Relaxed structures: Pm-3m LuPd(110) on P63/mmc Hf2S(0001)

6 cells of LuPd(110) on 10 of Hf2S(0001), with [1-11] along [1-100]; the film is strained by +1.2% and −0.9% in the plane and +0.0% along its normal. The learned potential PET-MAD placed the film on the substrate, for up to three pairs of terminations. DFT then relaxed up to 6 Å on each side of the interface, with the rest of the substrate held and the rest of the film rigid, and the same atoms of each slab alone.

The interface (40 Hf, 30 Lu, 30 Pd and 20 S atoms), relaxed in r2SCAN+rVV10:
120
Lattice="0 5.8296 0 -16.8288 0 0 0 0 35.84" pbc="T T F"
S -15.148 2.911 6.908
S -11.782 2.911 6.908
S -8.416 2.911 6.908
S -5.051 2.911 6.908
S -1.685 2.911 6.908
S -13.465 5.826 6.908
S -10.099 5.826 6.908
S -6.734 5.826 6.908
S -3.368 5.826 6.908
S -0.002 5.826 6.908
Hf -13.462 1.941 8.442
Hf -10.097 1.941 8.442
Hf -6.731 1.941 8.442
Hf -3.365 1.941 8.442
Hf 0.001 1.941 8.442
Hf -15.145 4.855 8.442
Hf -11.779 4.855 8.442
Hf -8.414 4.855 8.442
Hf -5.048 4.855 8.442
Hf -1.682 4.855 8.442
Hf -15.146 0.971 10.852
Hf -11.78 0.971 10.852
Hf -8.415 0.971 10.852
Hf -5.049 0.971 10.852
Hf -1.683 0.971 10.852
Hf -13.463 3.886 10.852
Hf -10.097 3.886 10.852
Hf -6.732 3.886 10.852
Hf -3.366 3.886 10.852
Hf 0 3.886 10.852
S -13.46 0.002 12.601
S -10.095 0.005 12.596
S -3.36 0.002 12.623
S -15.146 2.918 12.599
S -11.782 2.907 12.597
S -8.408 2.924 12.605
S -5.061 2.916 12.625
S -1.685 2.904 12.621
S -6.73 5.826 12.618
S -0.01 5.823 12.607
Hf -15.166 0.98 14.341
Hf -13.445 3.898 14.345
Hf -10.119 3.889 14.334
Hf -11.768 0.944 14.359
Hf -8.416 1.005 14.355
Hf -5.059 0.958 14.381
Hf -1.654 0.957 14.399
Hf -16.825 3.86 14.363
Hf -6.745 3.889 14.401
Hf -3.376 3.891 14.371
Hf -13.49 1.886 16.642
Hf -15.094 4.915 16.641
Hf -3.375 1.934 16.684
Hf -10.112 1.992 16.733
Hf -1.67 4.742 16.742
Hf -8.592 4.968 16.676
Hf -6.682 1.906 16.815
Hf -16.759 1.98 16.825
Hf -11.742 4.833 16.794
Hf -5.028 4.809 16.805
Pd -13.23 5.761 18.866
Pd -1.894 3.417 19.129
Pd -15.566 1.451 19.195
Pd -9.901 3.348 19.181
Pd -7.54 1.229 19.278
Pd -4.29 5.548 19.278
Lu -10.262 0.336 19.411
Lu -1.628 0.644 19.377
Lu -12.797 2.818 19.415
Lu -15.896 4.282 19.439
Lu -7.224 4.275 19.384
Lu -4.553 2.488 19.464
Lu -14.272 0.5 21.604
Lu -5.907 0.483 21.686
Pd -11.533 1.531 21.726
Lu -8.72 2.393 21.676
Lu -0.276 2.424 21.748
Lu -3.069 4.421 21.685
Pd -8.7 5.307 21.736
Pd -3.073 1.495 21.764
Pd -14.318 3.409 21.782
Pd -5.905 3.41 21.816
Lu -11.483 4.413 21.817
Pd -0.288 5.353 21.767
Lu -10.1 0.504 24.105
Lu -1.685 0.504 24.105
Pd -15.709 1.475 24.105
Pd -7.295 1.475 24.105
Lu -12.904 2.447 24.105
Lu -4.49 2.447 24.105
Pd -10.1 3.418 24.105
Pd -1.685 3.418 24.105
Lu -15.709 4.39 24.105
Lu -7.295 4.39 24.105
Pd -12.904 5.362 24.105
Pd -4.49 5.362 24.105
Lu -14.31 0.495 26.453
Lu -5.896 0.495 26.453
Lu -8.7 2.439 26.453
Lu -0.286 2.439 26.453
Lu -11.505 4.382 26.453
Lu -3.091 4.382 26.453
Pd -11.508 1.468 26.597
Pd -3.094 1.468 26.597
Pd -14.313 3.412 26.597
Pd -5.899 3.412 26.597
Pd -8.704 5.355 26.597
Pd -0.289 5.355 26.597
Pd -15.721 1.461 28.669
Pd -7.307 1.461 28.669
Pd -10.111 3.404 28.669
Pd -1.697 3.404 28.669
Pd -12.916 5.347 28.669
Pd -4.502 5.347 28.669
Lu -10.109 0.495 28.934
Lu -1.695 0.495 28.934
Lu -12.914 2.438 28.934
Lu -4.5 2.438 28.934
Lu -15.719 4.381 28.934
Lu -7.304 4.381 28.934

The strained slab of Pm-3m LuPd(110) alone (30 Lu and 30 Pd atoms), relaxed in r2SCAN+rVV10:
60
Lattice="0 5.8296 0 -16.8288 0 0 0 0 23.04" pbc="T T F"
Lu -10.108 0.495 6.737
Lu -1.694 0.495 6.737
Lu -12.913 2.438 6.737
Lu -4.499 2.438 6.737
Lu -15.718 4.381 6.737
Lu -7.304 4.381 6.737
Pd -15.72 1.464 6.974
Pd -7.305 1.464 6.974
Pd -10.11 3.408 6.974
Pd -1.696 3.408 6.974
Pd -12.915 5.351 6.974
Pd -4.5 5.351 6.974
Lu -14.314 0.496 9.149
Lu -5.9 0.496 9.149
Pd -11.51 1.467 9.059
Pd -3.096 1.467 9.059
Lu -8.704 2.439 9.149
Lu -0.29 2.439 9.149
Pd -14.315 3.41 9.059
Pd -5.901 3.41 9.059
Lu -11.509 4.382 9.149
Lu -3.095 4.382 9.149
Pd -8.706 5.353 9.059
Pd -0.291 5.353 9.059
Lu -10.105 0.498 11.519
Lu -1.691 0.498 11.519
Pd -15.715 1.47 11.519
Pd -7.301 1.47 11.519
Lu -12.91 2.442 11.519
Lu -4.496 2.442 11.519
Pd -10.105 3.413 11.519
Pd -1.691 3.413 11.519
Lu -15.715 4.385 11.519
Lu -7.301 4.385 11.519
Pd -12.91 5.356 11.519
Pd -4.496 5.356 11.519
Lu -14.316 0.49 13.867
Lu -5.901 0.49 13.867
Lu -8.706 2.433 13.867
Lu -0.292 2.433 13.867
Lu -11.511 4.377 13.867
Lu -3.097 4.377 13.867
Pd -11.514 1.463 14.01
Pd -3.1 1.463 14.01
Pd -14.319 3.407 14.01
Pd -5.905 3.407 14.01
Pd -8.709 5.35 14.01
Pd -0.295 5.35 14.01
Pd -15.727 1.456 16.082
Pd -7.312 1.456 16.082
Pd -10.117 3.399 16.082
Pd -1.703 3.399 16.082
Pd -12.922 5.342 16.082
Pd -4.508 5.342 16.082
Lu -10.115 0.49 16.348
Lu -1.701 0.49 16.348
Lu -12.92 2.433 16.348
Lu -4.506 2.433 16.348
Lu -15.725 4.376 16.348
Lu -7.31 4.376 16.348

The interface (40 Hf, 30 Lu, 30 Pd and 20 S atoms), relaxed in r2SCAN+rVV10:
120
Lattice="0 5.8296 0 -16.8288 0 0 0 0 35.84" pbc="T T F"
Hf -15.146 0.972 7.076
Hf -11.78 0.972 7.076
Hf -8.414 0.972 7.076
Hf -5.048 0.972 7.076
Hf -1.683 0.972 7.076
Hf -13.463 3.887 7.076
Hf -10.097 3.887 7.076
Hf -6.731 3.887 7.076
Hf -3.366 3.887 7.076
Hf 0 3.887 7.076
Hf -16.826 1.942 9.38
Hf -13.46 1.942 9.38
Hf -10.095 1.942 9.38
Hf -6.729 1.942 9.38
Hf -3.363 1.942 9.38
Hf -15.143 4.857 9.38
Hf -11.777 4.857 9.38
Hf -8.412 4.857 9.38
Hf -5.046 4.857 9.38
Hf -1.68 4.857 9.38
S -15.146 2.913 11.147
S -11.78 2.913 11.147
S -8.415 2.913 11.147
S -5.049 2.913 11.147
S -1.683 2.913 11.147
S -13.463 5.828 11.147
S -10.098 5.828 11.147
S -6.732 5.828 11.147
S -3.366 5.828 11.147
S 0 5.828 11.147
Hf -6.738 1.925 12.937
Hf -3.374 1.946 12.909
Hf 0 1.934 12.897
Hf -13.458 1.952 12.934
Hf -5.059 4.845 12.928
Hf -15.14 4.873 12.9
Hf -11.771 4.863 12.943
Hf -1.695 4.852 12.903
Hf -10.092 1.947 12.956
Hf -8.412 4.855 12.95
Hf -1.702 0.97 15.233
Hf -16.799 3.883 15.207
Hf -5.014 0.949 15.267
Hf -15.169 0.995 15.269
Hf -11.781 0.979 15.318
Hf -8.415 0.955 15.329
Hf -6.73 3.823 15.298
Hf -13.512 3.93 15.268
Hf -10.086 3.9 15.331
Hf -3.372 3.881 15.277
S -1.612 2.942 16.807
S -0.057 5.792 16.823
S -11.885 2.992 16.901
S -6.662 5.771 16.897
S -3.305 0.003 16.988
S -13.529 0.077 16.986
S -5.011 2.833 16.985
S -15.18 2.929 17.017
S -10.101 0.033 17.054
S -8.425 2.879 17.066
Lu -4.968 4.746 18.759
Lu -13.475 4.127 18.898
Lu -7.921 0.587 19.042
Lu -15.925 0.847 18.979
Lu -10.48 2.52 18.964
Lu -2.355 2.378 19.144
Pd -13.197 1.297 19.507
Pd -5.135 1.778 19.478
Pd -7.771 3.511 19.492
Pd -16.268 3.613 19.48
Pd -10.62 5.402 19.489
Pd -2.176 5.386 19.491
Pd -11.952 3.415 21.333
Pd -6.407 5.483 21.308
Pd -0.734 1.55 21.375
Pd -14.798 5.395 21.421
Pd -9.216 1.539 21.499
Pd -3.651 3.555 21.453
Lu -3.647 0.573 21.607
Lu -14.768 2.515 21.611
Lu -9.197 4.453 21.636
Lu -0.788 4.483 21.623
Lu -11.994 0.493 21.671
Lu -6.409 2.569 21.651
Lu -16.218 0.57 23.976
Lu -7.804 0.57 23.976
Pd -13.413 1.541 23.976
Pd -4.999 1.541 23.976
Lu -10.609 2.513 23.976
Lu -2.194 2.513 23.976
Pd -16.218 3.485 23.976
Pd -7.804 3.485 23.976
Lu -13.413 4.456 23.976
Lu -4.999 4.456 23.976
Pd -10.609 5.428 23.976
Pd -2.194 5.428 23.976
Lu -12.014 0.561 26.324
Lu -3.6 0.561 26.324
Lu -14.819 2.505 26.324
Lu -6.405 2.505 26.324
Lu -9.209 4.448 26.324
Lu -0.795 4.448 26.324
Pd -9.213 1.535 26.468
Pd -0.798 1.535 26.468
Pd -12.017 3.478 26.468
Pd -3.603 3.478 26.468
Pd -14.822 5.421 26.468
Pd -6.408 5.421 26.468
Pd -13.425 1.527 28.539
Pd -5.011 1.527 28.539
Pd -16.23 3.47 28.539
Pd -7.816 3.47 28.539
Pd -10.62 5.414 28.539
Pd -2.206 5.414 28.539
Lu -16.228 0.561 28.805
Lu -7.813 0.561 28.805
Lu -10.618 2.504 28.805
Lu -2.204 2.504 28.805
Lu -13.423 4.447 28.805
Lu -5.009 4.447 28.805
